Trigonal V3Mo3RhGa from first principles

V3Mo3RhGa was derived from V6RhGa (Pm-3; itself a constructed crystal) by making a 1 + 1 superlattice of V and Mo (111) planes.

How was it computed?
We optimised the atoms and lattice with plane-wave r2SCAN in VASP, keeping the symmetry. For comparison we relaxed it with the machine-learned potential PET-OMat-S.

Computing times, on virtual CPUs of a shared Intel Xeon server
Method | k-points | One run
r2SCAN (VASP) | 8×8×8 | not given
r2SCAN (GPAW) | 8×8×8 | 5.8 min on 8 CPUs
r2SCAN+rVV10 (VASP) | 8×8×8 | not given
TM (VASP) | 8×8×8 | not given
PET-OMat-S | n/a | under 1 s on 1 CPU
One run is the wall time to compute the 8-atom cell from scratch, at fixed geometry with those k-points, plus any analysis of its bands, orbitals and charges, which differs between methods.

The density of states is a broadened average over interpolated bands, and can be 20% or more from the value at the Fermi level itself.

Where are the atoms?
Trigonal, R3 (No. 146, hexagonal axes), with a = 6.891 Å, c = 8.359 Å
Mo 9b (0.0025, 0.2502, 0.248)
V 9b (0.6621, 0.0758, 0.087)
Ga 3a (0, 0, 0.507)
Rh 3a (0, 0, 0.987)

What is known of its stability?
At 0 K, PET-OMat-S finds no imaginary vibration in a supercell of 64 atoms.

What does the calculation predict?
Method | Formation energy (eV/atom) | Volume per atom (Å³) | Bulk modulus (GPa) | Density of states within 0.4 eV of E_F (states/eV per atom)
r2SCAN | −0.208 | 14.32 | n/a | 1.05
PET-OMat-S | −0.207 | 14.51 | 208 | n/a

It has no band gap in r2SCAN, and the states at the Fermi level are mainly V d and Mo d.